Relaxed surfaces of CrSn3Ag4Te8 (R-3m)

Miller indices refer to the conventional cell with roughly a = 8.5 Å, c = 20.6 Å. A slab's termination, or an adsorbate's site, needn't be the most stable one. Unless it was free, the lattice is the bulk crystal's, which may come from another functional.

A (01-12) slab (8 Ag, 2 Cr, 6 Sn and 16 Te atoms, net moment 5.6 μB), relaxed in r2SCAN with the first 16 atoms held:
32
Lattice="8.4674 0 0 0 8.4892 0 0 0 23.5425" pbc="T T F"
Cr 0 0 10.312
Sn 4.234 0 10.312
Te 2.011 2.066 10.347
Te 6.456 2.066 10.347
Ag 0 4.245 10.312
Ag 4.234 4.245 10.312
Te 2.011 6.423 10.277
Te 6.456 6.423 10.277
Te 0 0.061 13.195
Ag 2.117 2.133 13.31
Ag 6.351 2.133 13.31
Te 0 4.187 13.261
Sn 2.117 6.378 13.31
Sn 6.351 6.378 13.31
Te 4.234 0.08 13.358
Te 4.234 4.206 13.424
Te 4.231 8.405 7.219
Te 8.46 4.377 7.272
Sn 2.104 2.199 7.445
Sn 6.352 2.19 7.434
Te 4.227 4.363 7.386
Ag 2.123 6.392 7.396
Ag 6.335 6.392 7.392
Te 8.464 8.407 7.51
Ag 1.688 0.422 15.517
Cr 4.232 4.343 16.139
Sn 8.466 4.243 16.204
Ag 4.436 0.066 16.28
Te 6.083 2.375 16.335
Te 2.242 6.299 16.414
Te 6.146 6.255 16.364
Te 2.328 2.578 16.992

A (10-11) slab (8 Ag, 2 Cr, 6 Sn and 16 Te atoms, net moment 5.8 μB), relaxed in r2SCAN with the first 12 atoms held:
32
Lattice="8.4674 0 0 -4.2337 7.3582 0 0 0 28.2331" pbc="T T F"
Te 0 2.538 12.281
Te -2.011 6.149 12.321
Te 2.011 6.149 12.321
Te 4.234 2.394 12.359
Ag 0 0.025 14.117
Ag 4.234 0.025 14.117
Sn -2.117 3.704 14.117
Sn 2.117 3.704 14.117
Te 2.223 1.259 15.912
Te 6.245 1.259 15.912
Te 0 5.014 15.874
Te 4.234 4.87 15.953
Sn 2.108 6.083 7.244
Te -0.317 6.78 8.678
Te 8.38 0.051 8.899
Te -1.996 3.705 9.01
Te 1.905 3.738 8.982
Ag 4.189 2.063 9.175
Ag 6.457 1.231 10.587
Sn 4.27 5.023 10.55
Ag 1.997 1.155 10.696
Cr -0.027 4.877 10.677
Cr 4.255 2.468 17.532
Ag 2.07 6.108 17.626
Ag -2.085 6.219 17.57
Sn 0.066 2.494 17.675
Te 4.327 0.171 19.044
Te 6.169 3.709 19.143
Te 2.375 3.657 19.177
Ag 4.224 5.679 19.405
Te 0.148 0.832 20.157
Sn 5.952 1.494 21.069

A (02-21) slab (12 Ag, 3 Cr, 9 Sn and 24 Te atoms, net moment 9.2 μB), relaxed in r2SCAN with the first 20 atoms held:
48
Lattice="8.4674 0 0 -4.2337 14.0943 0 0 0 27.0382" pbc="T T F"
Te 0 5.043 11.699
Te -2.223 12.209 11.658
Te 2.223 12.209 11.658
Te 4.234 5.13 11.839
Ag 2.117 3.206 12.616
Ag 6.351 3.206 12.616
Ag 0 10.253 12.616
Ag 4.234 10.253 12.616
Te 0 1.281 13.394
Te 4.234 1.368 13.534
Te -2.223 8.296 13.575
Te 2.223 8.296 13.575
Sn 0 6.411 14.422
Cr 4.234 6.411 14.422
Sn -2.117 13.458 14.422
Sn 2.117 13.458 14.422
Te 2.223 4.526 15.269
Te 6.245 4.526 15.269
Te 4.234 11.455 15.31
Te 0 11.542 15.449
Sn 2.019 0.394 7.352
Te -0.075 12.615 8.152
Te 4.212 12.678 8.387
Ag -2.145 10.859 9.045
Ag 2.085 10.795 9.11
Te 4.263 9.012 9.769
Te -0.046 9.079 9.916
Te 1.954 1.725 9.968
Te 6.508 1.754 10.079
Sn 4.276 0.031 10.711
Cr 4.223 14.021 10.822
Sn 6.341 7.075 10.927
Sn 2.107 7.13 10.96
Ag 0.061 2.601 15.968
Ag 4.173 2.592 16.111
Ag -2.059 8.444 16.397
Ag 2.187 9.841 16.83
Te 6.149 0.768 17.137
Te 3.919 7.399 17.102
Te 2.189 0.749 17.15
Te 0.209 7.301 17.479
Sn 4.172 12.926 17.89
Cr -0.051 12.974 17.919
Sn 6.236 5.72 17.986
Ag -0.378 9.921 18.127
Ag 4.798 9.851 18.152
Te 1.911 11.457 19.188
Te -2.052 11.65 19.466

A (0001) slab (16 Ag, 4 Cr, 12 Sn and 32 Te atoms, net moment 11.2 μB), relaxed in r2SCAN with the first 24 atoms held:
64
Lattice="8.4674 0 0 0 14.6659 0 0 0 28.2807" pbc="T T F"
Cr 0 0 12.321
Sn 4.234 0 12.321
Sn 2.117 3.666 12.321
Sn 6.351 3.666 12.321
Sn 0 7.333 12.321
Cr 4.234 7.333 12.321
Sn 2.117 10.999 12.321
Sn 6.351 10.999 12.321
Te 2.011 1.161 14.031
Te 6.456 1.161 14.031
Te 4.234 5.011 14.031
Te 2.223 8.494 14.031
Te 6.245 8.494 14.031
Te 0 12.344 14.031
Te 0 4.889 14.14
Te 4.234 12.222 14.14
Ag 0 2.444 15.791
Ag 4.234 2.444 15.791
Ag 2.117 6.111 15.791
Ag 6.351 6.111 15.791
Ag 0 9.777 15.791
Ag 4.234 9.777 15.791
Ag 2.117 13.444 15.791
Ag 6.351 13.444 15.791
Te 0 0.403 6.617
Ag 0 13.109 8.418
Ag 1.844 0.937 8.509
Ag 6.623 0.937 8.509
Ag 1.69 8.66 9.496
Ag 6.777 8.66 9.496
Te 4.234 1.697 9.633
Ag 4.234 12.228 9.559
Te 0 10.667 9.714
Ag 4.234 4.306 9.772
Ag 0 4.889 9.974
Te 2.353 6.225 10.394
Te 6.114 6.225 10.394
Te 4.234 9.633 10.538
Te 0 2.198 10.555
Te 2.039 13.507 10.714
Te 6.429 13.507 10.714
Te 0 0.013 17.38
Te 4.234 7.365 17.43
Te 2.035 3.72 17.49
Te 6.433 3.72 17.49
Te 0 7.237 17.525
Te 2.176 11.048 17.54
Te 6.292 11.048 17.54
Te 4.234 14.576 17.503
Cr 0 4.885 19.136
Cr 4.234 12.218 19.127
Sn 0 12.459 19.19
Sn 2.266 8.459 19.258
Sn 6.202 8.459 19.258
Sn 2.141 1.24 19.365
Sn 6.327 1.24 19.365
Sn 4.234 4.81 19.385
Te 0 2.656 20.807
Te 1.921 5.974 20.819
Te 6.547 5.974 20.819
Te 4.234 10.031 20.829
Te 2.315 13.317 20.805
Te 6.152 13.317 20.805
Te 4.234 2.413 21.051
